Relaxed structures from a DFT study of the reaction Si-F + HCl → Si-Cl + HF of one molecule with one Si-F bond in fluorosilicate glass (SiOF) with 7% F (modelled as Si36F8O68)

They can include metastable forms, forms that only their symmetry keeps from distorting, and reference structures, such as a clean host or a free molecule. Many lattices were held, and may come from another functional. Learned potentials proposed many of the starting structures, and made any amorphous part.

A cell of the film after the reaction, with the volatile product taken out (1 Cl, 7 F, 68 O and 36 Si atoms), relaxed in r2SCAN+rVV10:
112
Lattice="11.7977 -0.0413 0.3888 -0.0411 11.6705 -0.2597 0.3926 -0.262 12.277" pbc="T T T"
O 0.214 0.183 0.181
Si 7.303 6.859 0.278
Si 2.646 3.989 0.433
O 4.015 4.892 0.441
Si 5.782 9.368 0.444
O 3.037 2.457 0.826
O 9.747 4.104 0.923
O 6.334 7.948 0.947
O 4.291 9.537 1.002
O 6.737 10.526 1.022
Si 2.761 9.089 1.102
Si 6.573 0.45 1.223
O 9.637 0.873 1.222
O 1.902 10.436 1.334
Si 0.442 11.092 1.311
O 4.995 0.748 1.376
O 8.253 6.258 1.417
O 1.567 4.526 1.504
Si 4.047 1.899 1.955
Si 8.751 4.838 1.965
O 11.103 9.925 1.951
O 7.398 3.946 2.115
F 10.642 7.411 2.066
O 2.538 8.048 2.306
O 7.409 1.086 2.461
O 4.967 3.119 2.478
F 0.397 0.491 2.741
Si 9.01 1.09 2.673
F 5.576 5.608 2.913
Si 6.081 4.113 3.022
Si 10.788 8.707 2.961
Si 1.306 4.572 3.111
O 3.226 1.379 3.25
F 9.404 11.564 3.347
O 9.55 2.39 3.404
O 9.452 4.966 3.421
O 1.24 6.107 3.567
Si 1.628 7.665 3.573
O 0.253 8.533 3.556
O 9.448 8.915 3.821
O 2.507 3.83 3.903
O 11.735 3.781 3.907
Si 10.148 3.684 4.149
Si 2.897 2.369 4.497
O 6.371 3.807 4.58
O 2.44 8.024 4.914
Cl 4.874 10.559 5.133
O 7.804 10.585 5.119
O 6.58 1.293 5.257
O 1.67 1.792 5.33
Si 8.876 9.392 5.252
O 4.201 2.512 5.447
Si 5.799 2.675 5.575
O 9.774 3.569 5.71
Si 6.586 11.483 5.659
F 8.14 8.157 5.91
O 0.511 11.276 5.913
O 10.073 9.828 6.23
Si 0.839 1.157 6.537
Si 2.068 8.204 6.467
O 0.534 8.708 6.599
Si 11.476 10.034 6.991
O 11.266 1.925 7.13
Si 9.927 2.818 7.137
F 6.093 3.128 7.059
O 3.066 9.29 7.103
O 2.239 6.79 7.224
O 6.77 0.034 7.514
O 8.687 1.829 7.454
O 1.687 1.273 7.897
O 9.981 3.946 8.278
Si 7.849 0.832 8.422
Si 3.757 9.874 8.429
Si 1.73 5.979 8.52
O 11.205 10.466 8.526
O 3.78 -0.192 8.641
O 5.28 9.333 8.598
O 2.589 4.619 8.651
O 11.97 5.616 8.718
O 8.788 11.43 8.851
Si 2.794 1.018 9.02
Si 10.535 5.108 9.238
O 9.509 6.355 9.197
O 3.672 2.334 9.277
O 7.144 7.57 9.316
Si 9.919 10.497 9.504
O 7.078 1.625 9.597
O 9.369 8.99 9.639
O 2.899 9.346 9.714
Si 3.396 3.834 9.802
Si 5.822 8.368 9.786
O 1.971 6.854 9.863
Si 8.679 7.557 9.877
O 4.817 4.548 10.143
O 4.567 7.409 10.228
F 2.024 0.645 10.35
Si 3.023 7.911 10.469
O 10.735 4.486 10.724
O 10.378 11.124 10.913
Si 7.368 2.045 11.126
O 6.202 9.243 11.101
O 8.754 2.863 11.169
O 2.501 3.774 11.178
O 8.653 7.299 11.47
O 11.197 1.984 11.623
Si 5.567 4.461 11.584
O 6.174 2.963 11.698
Si 10.225 3.29 11.679
O 6.769 5.505 11.788
O 2.684 8.081 12.025
O 7.472 0.739 12.069
Si 11.034 0.487 12.241

A cell of the film after the gas was taken out (8 F, 68 O and 36 Si atoms), relaxed in r2SCAN+rVV10:
112
Lattice="11.7977 -0.0413 0.3888 -0.0411 11.6705 -0.2597 0.3926 -0.262 12.277" pbc="T T T"
O 0.245 0.293 0.304
Si 7.262 6.895 0.273
Si 2.625 4.025 0.384
O 4.001 4.919 0.405
Si 5.741 9.404 0.423
O 3.003 2.487 0.76
O 9.733 4.17 0.911
O 6.272 7.975 0.927
O 4.259 9.585 1.001
O 6.714 10.557 0.985
Si 2.735 9.117 1.1
Si 6.546 0.481 1.164
O 4.961 0.768 1.273
O 9.613 0.871 1.254
O 8.192 6.291 1.427
O 1.869 10.442 1.416
Si 0.423 11.126 1.401
O 1.547 4.56 1.455
Si 4.01 1.904 1.878
Si 8.711 4.87 1.95
F 10.625 7.439 2.015
O 11.061 9.966 1.974
O 7.378 3.948 2.081
O 2.534 8.015 2.258
O 7.344 1.14 2.416
O 4.933 3.11 2.424
Si 8.938 1.102 2.685
F 0.353 0.466 2.879
Si 10.779 8.709 2.948
Si 6.09 4.008 3.043
Si 1.281 4.57 3.06
F 5.594 5.508 3.123
O 3.181 1.355 3.158
O 9.495 2.39 3.429
O 9.408 4.981 3.409
F 9.23 11.562 3.386
Si 1.633 7.65 3.539
O 0.262 8.522 3.514
O 1.235 6.094 3.553
O 2.468 3.795 3.841
O 11.7 3.783 3.82
O 9.459 8.878 3.841
Si 10.122 3.703 4.12
Si 2.838 2.325 4.419
O 6.433 3.507 4.54
O 2.447 8.014 4.876
O 1.606 1.753 5.247
O 7.646 10.306 5.15
O 6.386 0.983 5.269
Si 8.847 9.243 5.286
O 4.14 2.433 5.376
Si 5.741 2.443 5.535
O 9.807 3.633 5.694
F 5.165 10.511 5.792
Si 6.551 11.268 5.818
F 8.255 7.916 5.91
O 0.33 11.334 5.883
O 9.976 9.785 6.299
Si 2.068 8.263 6.418
Si 0.797 1.18 6.501
O 0.526 8.75 6.508
F 6.043 2.885 7.022
O 3.047 9.391 7.015
Si 11.414 10.034 6.989
Si 9.943 2.907 7.132
O 11.314 2.064 7.182
O 2.246 6.886 7.242
O 8.721 1.884 7.411
O 6.963 -0.056 7.6
O 1.724 1.216 7.81
O 9.925 4.048 8.262
Si 7.956 0.893 8.442
Si 3.751 9.898 8.37
Si 1.723 6.032 8.504
O 2.59 4.672 8.606
O 5.259 9.315 8.553
O 11.234 10.4 8.554
O 3.82 -0.166 8.659
O 11.966 5.659 8.687
Si 2.79 1.025 8.983
O 9.01 -0.039 9.217
O 3.629 2.366 9.238
Si 10.531 5.175 9.235
O 9.54 6.453 9.234
O 7.13 7.594 9.328
O 7.11 1.695 9.558
O 2.868 9.349 9.629
Si 9.982 10.545 9.565
O 9.286 9.095 9.678
Si 3.378 3.871 9.759
Si 5.792 8.385 9.77
O 1.944 6.867 9.877
Si 8.661 7.628 9.902
O 4.809 4.562 10.107
O 4.537 7.432 10.226
F 1.978 0.662 10.294
Si 2.993 7.948 10.444
O 10.751 4.51 10.703
O 10.508 11.099 10.981
Si 7.376 2.089 11.099
O 2.479 3.824 11.131
O 6.15 9.281 11.08
O 8.756 2.915 11.166
O 8.628 7.355 11.492
Si 5.555 4.486 11.552
O 11.182 2.013 11.664
O 6.171 2.991 11.672
Si 10.227 3.333 11.676
O 6.752 5.537 11.76
O 7.479 0.767 12.021
O 2.648 8.179 11.991
Si 11.059 0.522 12.306

A cell of the film with the gas or its products, at a minimum along the reaction's path (1 Cl, 8 F, 1 H, 68 O and 36 Si atoms), relaxed in r2SCAN+rVV10:
114
Lattice="11.8931 -0.1358 -0.2051 -0.1372 11.8298 0.1637 -0.206 0.1629 12.0272" pbc="T T T"
F 10.121 0.396 0.039
O 5.954 3.299 0.086
O 11.191 3.687 0.111
F 3.35 -0.014 0.626
Si 0.738 3.158 0.625
O 0.546 1.564 0.809
O 7.132 8.051 0.909
O 6.223 5.598 1.336
O 2.289 7.016 1.321
Si 5.659 4.086 1.463
O 4.069 4.076 1.804
O 1.386 3.832 1.924
Si 6.541 7.031 2.004
Si 3.384 11.455 2.311
O 4.271 10.113 2.431
O 5.137 7.62 2.534
O 6.47 3.338 2.643
H 9.741 3.686 2.563
Cl 9.873 4.963 2.651
F 9.843 1.93 2.754
Si 2.744 4.093 2.754
O 4.23 0.883 2.878
Si 2.037 6.964 2.911
O 1.94 11.169 2.942
O 11.681 0.276 3.136
O 7.575 6.918 3.234
O 0.459 7.139 3.211
Si 4.342 8.764 3.326
O 2.596 5.543 3.458
O 2.861 8.179 3.625
O -0.144 9.666 3.554
Si 10.553 1.095 3.911
O 2.827 2.914 3.86
Si 11.552 8.046 3.948
Si 0.641 11.026 3.865
O 9.978 7.721 4.025
Si 3.895 1.75 4.216
Si 6.602 3.012 4.206
O 7.694 1.861 4.438
Si 8.458 7.44 4.48
O 9.49 0.088 4.611
O 5.109 9.104 4.71
O 5.206 2.473 4.791
O 6.766 11.171 4.853
O 11.178 2.109 4.976
O 7.046 4.324 5.016
O 7.772 8.796 5.03
Si 7.993 0.45 5.133
O 3.355 0.741 5.333
Si 6.466 9.666 5.36
O 1.029 11.139 5.439
O 0.389 8.136 5.584
O 8.443 6.388 5.711
F 9.54 4.047 5.79
Si 8.189 4.836 6.024
Si 2.087 0.27 6.209
O 0.601 4.113 6.499
Si 0.058 2.587 6.556
O 7.934 0.584 6.735
O 1.31 1.584 6.701
F 6.246 9.675 6.928
Si 0.272 8.078 7.177
O 10.771 8.674 7.375
O 7.779 4.499 7.538
O 2.735 5.422 7.471
O 11.002 2.244 7.631
Si 1.127 5.144 7.617
O 0.297 6.524 7.594
O 2.495 11.28 7.63
F 11.264 11.167 7.763
O 1.505 8.829 7.904
O 5.25 4.742 8.144
O 8.86 10.377 8.204
Si 10.399 9.928 8.305
Si 8.094 11.812 8.359
Si 3.908 5.511 8.595
Si 2.311 10.043 8.626
F 9.36 6.847 8.725
Si 6.735 4.575 8.761
O 4.304 7.037 8.89
O 9.153 1.019 9.01
Si 10.43 1.998 9.102
O 0.901 4.466 9.078
O 3.77 9.543 9.077
O 6.741 11.64 9.214
O 6.795 3.25 9.684
O 9.975 3.412 9.744
O 7.154 5.854 9.678
O 10.839 9.663 9.831
Si 4.246 8.264 9.932
O 1.486 10.487 9.943
O 3.34 4.841 9.969
O 11.474 1.261 10.115
Si 8.543 6.602 10.058
Si 1.783 4.738 10.407
O 5.68 8.504 10.592
O 8.25 8.038 10.712
Si 6.437 11.632 10.803
Si 0.299 9.993 10.915
O 9.438 5.663 11.015
F 4.887 11.379 10.982
O 1.294 6.13 11.075
O 3.191 7.96 11.119
Si 6.958 2.819 11.246
Si 9.699 4.075 11.2
O 6.923 1.208 11.337
O 1.565 3.53 11.427
Si 7.015 8.794 11.439
O 7.238 10.4 11.493
Si 11.435 0.63 11.613
O 0.676 8.611 11.645
O 8.372 3.378 11.823
Si 1.813 7.476 11.797
O 0.025 11.118 12.037

A cell of the film with the gas or its products, at a minimum along the reaction's path (1 Cl, 8 F, 1 H, 68 O and 36 Si atoms), relaxed in r2SCAN+rVV10:
114
Lattice="11.8931 -0.1358 -0.2051 -0.1372 11.8298 0.1637 -0.206 0.1629 12.0272" pbc="T T T"
F 10.121 0.398 0.059
O 5.933 3.375 0.068
O 11.163 3.88 0.09
Si 0.683 3.313 0.628
O 0.474 1.72 0.834
F 3.207 11.788 0.829
O 7.214 8.063 0.9
O 6.102 5.689 1.306
Si 5.601 4.154 1.443
O 2.381 7.143 1.365
H 8.897 11.524 1.496
O 4.011 4.082 1.781
O 1.314 4.027 1.91
Si 6.618 7.053 2.003
F 8.478 11.215 2.278
Si 3.379 11.504 2.369
O 4.276 10.177 2.547
Cl 9.755 2.598 2.642
O 6.44 3.442 2.622
Si 2.691 4.152 2.737
O 5.342 7.756 2.689
O 4.229 0.964 2.878
Si 2.121 7.034 2.954
O 1.921 11.287 3
O 11.583 0.362 3.096
O 7.763 6.729 3.105
O 0.544 7.226 3.24
Si 4.429 8.838 3.445
O 2.648 5.591 3.475
O -0.129 9.761 3.582
O 2.967 8.196 3.707
O 2.664 2.916 3.783
Si 10.601 1.312 3.949
Si 0.587 11.165 3.886
O 10.055 7.725 3.979
Si 11.608 8.131 3.955
Si 3.808 1.842 4.184
Si 6.5 3.056 4.177
O 7.414 1.77 4.393
Si 8.558 7.314 4.393
O 5.033 2.715 4.735
O 9.544 0.388 4.76
O 5.122 9.191 4.86
O 6.983 11.041 4.947
O 11.453 2.167 5.001
O 7.045 4.305 5.023
O 7.731 8.566 4.965
Si 7.987 0.505 5.173
O 3.343 0.818 5.319
Si 6.578 9.571 5.432
O 0.944 11.341 5.465
O 8.66 6.233 5.596
O 0.416 8.252 5.609
F 9.472 3.792 5.804
Si 8.226 4.749 6.008
Si 2.098 0.371 6.239
Si 0.187 2.677 6.629
O 0.673 4.22 6.556
O 7.848 0.706 6.772
O 1.445 1.698 6.872
F 6.465 9.523 7.011
Si 0.282 8.184 7.2
O 10.803 8.817 7.401
O 7.787 4.56 7.537
O 2.739 5.601 7.528
O 0.259 6.626 7.603
O 2.531 11.301 7.591
O 11.06 2.337 7.651
Si 1.141 5.282 7.665
F 11.34 11.299 7.823
O 1.532 8.878 7.954
O 5.242 4.831 8.14
Si 8.229 0.108 8.211
O 8.917 10.537 8.212
Si 10.447 10.07 8.339
Si 3.929 5.625 8.635
F 9.31 6.964 8.64
Si 2.346 10.111 8.635
Si 6.73 4.657 8.747
O 4.379 7.13 8.95
O 9.134 1.177 9.003
Si 10.431 2.123 9.099
O 0.906 4.617 9.127
O 3.811 9.634 9.087
O 6.772 11.704 9.269
O 6.775 3.333 9.673
O 9.986 3.551 9.715
O 7.149 5.946 9.653
O 10.878 9.785 9.868
O 3.356 4.946 10.005
Si 8.527 6.732 9.993
Si 4.286 8.373 9.966
O 1.53 10.582 9.951
O 11.435 1.377 10.147
Si 1.8 4.858 10.452
O 8.254 8.172 10.647
O 5.699 8.646 10.649
Si 0.351 10.107 10.941
Si 6.477 11.724 10.857
O 9.439 5.817 10.958
O 1.329 6.244 11.145
O 3.218 8.076 11.14
F 4.928 11.49 11.051
Si 6.956 2.924 11.237
Si 9.687 4.231 11.154
O 6.99 1.312 11.361
O 1.542 3.633 11.446
Si 7.056 8.893 11.466
Si 11.444 0.738 11.633
O 7.282 10.499 11.565
O 0.722 8.736 11.699
O 8.359 3.54 11.783
Si 1.858 7.596 11.848
O 0.089 11.254 12.049

A cell of the film after the reaction, with the volatile product taken out (1 Cl, 7 F, 68 O and 36 Si atoms), relaxed in r2SCAN+rVV10:
112
Lattice="11.8931 -0.1358 -0.2051 -0.1372 11.8298 0.1637 -0.206 0.1629 12.0272" pbc="T T T"
F 10.123 0.472 0.017
O 5.926 3.378 0.076
O 11.163 3.872 0.09
Si 0.69 3.314 0.623
O 0.504 1.721 0.824
F 3.243 11.752 0.834
O 7.178 8.078 0.921
O 6.093 5.688 1.321
O 2.391 7.129 1.363
Si 5.595 4.151 1.454
O 4.008 4.079 1.801
O 1.31 4.031 1.911
Si 6.605 7.051 2.019
Si 3.392 11.496 2.38
Cl 9.746 2.598 2.628
O 6.44 3.439 2.63
O 4.3 10.179 2.591
Si 2.681 4.153 2.746
O 5.335 7.742 2.729
O 4.224 0.971 2.879
Si 2.113 7.032 2.949
O 1.93 11.272 2.997
O 11.604 0.374 3.085
O 7.765 6.731 3.109
O 0.533 7.235 3.221
O 2.634 5.593 3.484
Si 4.421 8.829 3.476
O -0.141 9.77 3.577
O 2.951 8.198 3.711
O 2.648 2.915 3.792
Si 10.597 1.309 3.924
Si 11.606 8.137 3.947
Si 0.592 11.166 3.879
O 10.049 7.742 3.984
Si 3.8 1.847 4.187
Si 6.491 3.059 4.187
O 7.395 1.765 4.412
Si 8.557 7.314 4.399
O 9.514 0.349 4.664
O 5.02 2.727 4.737
O 5.107 9.172 4.9
O 6.966 11.032 4.941
O 11.412 2.148 5.012
O 7.043 4.305 5.033
O 7.722 8.564 4.972
Si 7.983 0.493 5.168
O 3.344 0.814 5.319
Si 6.568 9.563 5.451
O 0.947 11.337 5.459
O 8.664 6.232 5.598
O 0.429 8.253 5.593
F 9.469 3.791 5.806
Si 8.226 4.75 6.015
Si 2.095 0.369 6.236
O 0.67 4.215 6.538
Si 0.176 2.675 6.622
O 7.9 0.684 6.767
O 1.437 1.698 6.855
F 6.476 9.534 7.03
Si 0.297 8.181 7.186
O 10.816 8.808 7.385
O 7.792 4.57 7.545
O 2.745 5.585 7.509
O 11.058 2.35 7.65
Si 1.146 5.274 7.648
O 0.272 6.623 7.583
O 2.526 11.307 7.594
F 11.344 11.286 7.827
O 1.544 8.878 7.941
O 5.248 4.841 8.137
Si 8.259 0.089 8.217
O 8.928 10.508 8.216
Si 10.46 10.049 8.339
Si 3.929 5.629 8.622
Si 2.347 10.112 8.635
F 9.306 7 8.657
Si 6.732 4.669 8.753
O 4.366 7.14 8.929
O 9.17 1.15 9.008
Si 10.452 2.118 9.105
O 0.908 4.618 9.114
O 3.815 9.641 9.085
O 6.798 11.699 9.268
O 6.771 3.345 9.678
O 9.977 3.536 9.722
O 7.151 5.958 9.658
O 10.891 9.754 9.865
O 3.354 4.96 9.996
Si 8.529 6.74 10.009
Si 4.283 8.374 9.958
O 1.531 10.573 9.953
O 11.487 1.393 10.13
Si 1.797 4.872 10.442
O 5.7 8.63 10.639
O 8.253 8.168 10.687
Si 0.351 10.108 10.949
Si 6.479 11.73 10.853
O 9.448 5.813 10.954
F 4.923 11.503 11.013
O 1.321 6.26 11.127
O 3.219 8.077 11.135
Si 6.95 2.931 11.242
Si 9.685 4.226 11.157
O 6.974 1.321 11.354
O 1.55 3.655 11.446
Si 7.04 8.894 11.478
Si 11.442 0.755 11.622
O 7.252 10.499 11.583
O 0.732 8.749 11.724
O 8.348 3.556 11.79
Si 1.861 7.6 11.848
O 0.076 11.262 12.042

A cell of the film after the reaction, with the volatile product taken out (1 Cl, 7 F, 68 O and 36 Si atoms), relaxed in r2SCAN+rVV10:
112
Lattice="11.8931 -0.1358 -0.2051 -0.1372 11.8298 0.1637 -0.206 0.1629 12.0272" pbc="T T T"
F 10.125 0.47 0.018
O 5.93 3.367 0.079
O 11.166 3.874 0.094
Si 0.691 3.313 0.63
O 0.503 1.72 0.827
F 3.227 11.785 0.836
O 7.195 8.064 0.9
O 6.102 5.681 1.314
O 2.398 7.12 1.362
Si 5.598 4.146 1.452
O 4.009 4.077 1.792
O 1.311 4.028 1.919
Si 6.612 7.048 2.005
Si 3.388 11.5 2.376
Cl 9.75 2.587 2.613
O 6.434 3.438 2.637
O 4.293 10.176 2.556
Si 2.688 4.15 2.746
O 5.338 7.746 2.699
O 4.23 0.96 2.892
Si 2.124 7.027 2.95
O 1.931 11.266 3.002
O 11.606 0.37 3.088
O 7.764 6.737 3.104
O 0.547 7.23 3.229
Si 4.427 8.832 3.45
O 2.647 5.589 3.485
O -0.143 9.762 3.584
O 2.962 8.196 3.704
O 2.662 2.912 3.791
Si 10.593 1.305 3.918
Si 0.592 11.159 3.882
O 10.061 7.711 3.984
Si 11.613 8.127 3.953
Si 3.806 1.841 4.196
Si 6.493 3.079 4.199
O 7.432 1.816 4.444
Si 8.552 7.34 4.388
O 9.51 0.342 4.656
O 5.03 2.714 4.752
O 7.75 8.64 4.898
O 5.119 9.184 4.868
O 6.931 11.085 4.939
O 11.396 2.152 5.011
O 7.022 4.344 5.031
Si 7.988 0.516 5.176
O 3.338 0.817 5.33
Si 6.575 9.595 5.416
O 0.945 11.331 5.463
O 8.599 6.296 5.625
O 0.428 8.25 5.603
F 9.473 3.873 5.774
Si 8.206 4.792 6.013
Si 2.087 0.368 6.242
O 0.658 4.21 6.546
Si 0.16 2.672 6.623
O 7.92 0.684 6.777
O 1.42 1.693 6.858
F 6.499 9.525 6.995
Si 0.293 8.177 7.196
O 10.81 8.801 7.398
O 7.788 4.563 7.542
O 2.74 5.576 7.512
O 11.036 2.341 7.646
O 0.269 6.618 7.591
O 2.518 11.305 7.6
Si 1.141 5.268 7.654
F 11.34 11.28 7.834
O 1.538 8.875 7.954
O 5.246 4.834 8.139
Si 8.26 0.085 8.229
O 8.925 10.502 8.236
Si 10.458 10.043 8.352
Si 3.926 5.622 8.623
F 9.311 6.964 8.647
Si 2.344 10.11 8.64
Si 6.73 4.66 8.753
O 4.361 7.135 8.927
O 9.164 1.145 9.03
Si 10.447 2.113 9.11
O 0.907 4.61 9.121
O 3.814 9.638 9.083
O 6.787 11.698 9.265
O 6.772 3.335 9.678
O 9.981 3.535 9.724
O 7.148 5.948 9.659
O 10.895 9.749 9.876
O 3.355 4.954 9.998
Si 8.531 6.727 10.001
Si 4.286 8.37 9.954
O 1.535 10.574 9.962
O 11.489 1.39 10.131
Si 1.799 4.868 10.445
O 5.707 8.626 10.626
O 8.262 8.164 10.662
Si 6.48 11.72 10.853
O 9.444 5.807 10.959
Si 0.356 10.107 10.957
F 4.927 11.484 11.029
O 1.327 6.261 11.124
O 3.229 8.076 11.139
Si 6.953 2.921 11.242
Si 9.687 4.221 11.161
O 6.974 1.311 11.356
O 1.554 3.656 11.455
Si 7.051 8.886 11.46
Si 11.445 0.753 11.624
O 7.266 10.491 11.57
O 0.741 8.748 11.732
O 8.352 3.544 11.79
Si 1.869 7.598 11.849
O 0.079 11.261 12.05

A cell of the film with the gas or its products, at a minimum along the reaction's path (1 Cl, 8 F, 1 H, 68 O and 36 Si atoms), relaxed in r2SCAN+rVV10:
114
Lattice="11.8931 -0.1358 -0.2051 -0.1372 11.8298 0.1637 -0.206 0.1629 12.0272" pbc="T T T"
F 10.092 0.424 0.083
O 5.877 3.302 0.104
O 11.08 3.763 0.259
F 3.291 0.01 0.645
Si 0.641 3.245 0.721
O 0.491 1.642 0.866
O 7.186 7.985 0.891
O 6.102 5.609 1.355
O 2.293 7.026 1.37
Si 5.575 4.082 1.483
O 3.986 4.043 1.828
O 1.295 3.908 2.022
Si 6.575 7.004 2.011
Si 3.317 11.47 2.337
O 4.221 10.137 2.437
O 5.27 7.714 2.639
O 6.401 3.348 2.662
Si 2.687 4.107 2.81
O 4.157 0.898 2.907
F 9.849 2.151 2.876
Si 2.058 6.98 2.964
O 1.868 11.183 2.951
O 11.591 0.319 3.11
O 7.695 6.752 3.154
O 0.487 7.161 3.297
Si 4.362 8.816 3.367
O 11.684 9.554 3.376
O 2.617 5.562 3.516
O 2.902 8.184 3.657
Si 10.534 1.2 3.934
O 2.744 2.917 3.904
Si 0.551 11.077 3.866
Si 11.553 8.075 4.006
O 10.001 7.655 4.082
Si 3.823 1.761 4.25
Si 6.527 3.032 4.228
Si 8.455 7.386 4.439
O 7.616 1.895 4.502
O 9.476 0.193 4.651
O 5.128 2.5 4.812
O 7.705 8.757 4.838
O 5.056 9.22 4.77
O 6.799 11.182 4.915
O 11.239 2.113 5.042
O 6.956 4.36 5.025
Si 7.981 0.501 5.193
O 3.295 0.751 5.368
Si 6.486 9.665 5.352
O 0.929 11.22 5.437
F 9.456 4.067 5.75
O 8.365 6.402 5.725
O 0.378 8.245 5.653
Si 8.106 4.847 6.036
Si 2.03 0.268 6.241
Si 0.065 2.584 6.643
O 0.625 4.101 6.566
O 7.918 0.618 6.798
O 1.294 1.561 6.84
F 6.39 9.567 6.928
Si 0.225 8.093 7.24
O 7.703 4.489 7.546
O 2.697 5.476 7.547
O 10.725 8.684 7.458
O 0.226 6.52 7.567
O 2.45 11.182 7.584
O 10.96 2.297 7.693
Si 1.095 5.169 7.668
F 11.268 11.179 7.806
O 1.446 8.781 8.05
O 5.178 4.719 8.231
Si 8.21 0.022 8.262
O 8.86 10.427 8.286
Si 10.392 9.96 8.376
Si 3.868 5.548 8.674
Si 2.284 10.031 8.671
Si 6.684 4.564 8.795
F 9.379 6.735 8.755
O 4.325 7.065 8.928
O 9.11 1.077 9.08
O 0.845 4.532 9.141
O 3.752 9.558 9.121
Si 10.395 2.049 9.168
O 6.718 11.643 9.276
Cl 3.57 1.78 9.58
O 6.781 3.244 9.72
O 7.116 5.857 9.686
O 9.953 3.453 9.842
O 10.86 9.711 9.898
Si 4.247 8.285 9.976
O 1.502 10.56 9.991
O 3.27 4.955 10.068
Si 8.513 6.588 10.069
O 11.447 1.303 10.165
H 3.224 0.914 10.463
Si 1.707 4.827 10.477
O 8.247 8.061 10.649
O 5.679 8.538 10.631
Si 6.433 11.612 10.868
Si 0.318 10.069 10.977
O 9.338 5.681 11.114
O 1.208 6.232 11.112
F 4.905 11.268 11.107
O 3.196 7.973 11.166
Si 6.893 2.813 11.286
Si 9.618 4.096 11.296
O 6.862 1.202 11.395
Si 7.04 8.794 11.445
O 1.455 3.647 11.52
O 7.281 10.396 11.538
Si 11.407 0.692 11.669
O 0.717 8.715 11.743
O 8.294 3.376 11.886
Si 1.807 7.533 11.854
O 0.037 11.198 12.091

A cell of the film with the gas or its products, at a minimum along the reaction's path (1 Cl, 8 F, 1 H, 68 O and 36 Si atoms), relaxed in r2SCAN+rVV10:
114
Lattice="11.8931 -0.1358 -0.2051 -0.1372 11.8298 0.1637 -0.206 0.1629 12.0272" pbc="T T T"
F 10.046 0.311 0.038
O 5.882 3.407 -0.004
O 11.055 3.842 0.268
F 3.123 9.937 0.257
Cl 3.763 0.941 0.691
Si 0.596 3.252 0.694
O 7.252 8.017 0.796
O 0.358 1.663 0.863
O 6.156 5.665 1.341
O 2.274 7.105 1.26
Si 5.578 4.153 1.401
O 3.985 4.16 1.713
O 1.319 3.906 1.963
Si 6.621 7.086 1.95
O 5.314 7.842 2.515
O 6.341 3.344 2.573
O 4.398 10.34 2.602
Si 3.532 11.704 2.576
Si 2.711 4.188 2.727
F 9.847 2.161 2.852
Si 2.082 7.084 2.855
O 1.984 11.373 2.86
O 11.655 0.389 3.145
O 7.728 6.876 3.113
O 0.521 7.28 3.224
Si 4.43 8.898 3.341
O 2.62 5.656 3.405
O 4.311 0.867 3.511
O 2.943 8.29 3.522
O -0.021 9.822 3.612
Si 0.722 11.227 3.847
Si 10.505 1.192 3.914
O 2.823 3.041 3.86
O 10.045 7.824 3.963
Si 11.614 8.193 3.952
Si 6.591 3.121 4.143
O 7.484 1.818 4.369
Si 8.527 7.49 4.382
O 9.406 0.163 4.533
Si 3.903 2.048 4.539
O 7.33 4.397 4.767
O 5.099 9.093 4.805
O 5.194 2.925 4.927
O 7.776 8.833 4.853
O 6.723 11.16 5.046
Si 7.937 0.498 5.139
O 11.128 2.082 5.086
Si 6.493 9.613 5.413
O 1.246 11.432 5.367
O 0.361 8.272 5.629
O 8.492 6.488 5.661
O 3.339 1.336 5.849
F 9.67 4.224 5.891
Si 8.255 4.925 5.963
Si 2.089 0.469 6.378
O 0.557 4.089 6.524
O 7.998 0.751 6.735
Si -0.066 2.601 6.681
O 1.093 1.541 7.026
F 6.4 9.43 6.982
Si 0.201 8.11 7.21
O 7.632 4.527 7.389
O 2.662 5.413 7.478
O 0.233 6.538 7.538
O 10.691 8.67 7.456
Si 1.054 5.155 7.616
O 2.516 11.274 7.63
O 10.798 2.383 7.704
F 11.248 11.165 7.654
O 1.426 8.842 7.967
Si 8.207 0.096 8.188
O 5.131 4.619 8.189
O 8.84 10.495 8.197
Si 10.365 9.998 8.307
Si 3.83 5.474 8.606
Si 2.282 10.052 8.628
Si 6.667 4.56 8.684
F 9.423 6.659 8.755
O 4.344 6.987 8.801
O 9.039 1.111 9.118
O 0.787 4.51 9.083
O 3.734 9.502 9.053
O 6.668 11.704 9.128
Si 10.319 2.095 9.195
O 6.838 3.264 9.641
O 7.081 5.872 9.552
O 10.818 9.838 9.841
O 9.918 3.509 9.869
Si 4.188 8.185 9.864
O 1.487 10.569 9.936
O 3.197 4.91 10.003
Si 8.461 6.588 10.007
O 11.384 1.321 10.152
Si 1.633 4.782 10.433
O 8.16 8.095 10.489
O 5.56 8.459 10.64
Si 6.351 11.659 10.709
F 4.782 11.361 10.818
O 3.055 7.787 10.927
Si 0.298 10.089 10.918
O 9.195 5.706 11.144
O 1.087 6.136 11.129
Si 6.882 2.843 11.216
O 6.749 1.228 11.29
Si 9.572 4.137 11.324
Si 6.967 8.794 11.339
O 1.383 3.573 11.449
O 7.123 10.412 11.394
Si 11.359 0.674 11.644
O 0.598 8.655 11.576
Si 1.707 7.498 11.743
H 3.472 10.648 11.752
O 8.281 3.328 11.885
O 0.062 11.213 12.053
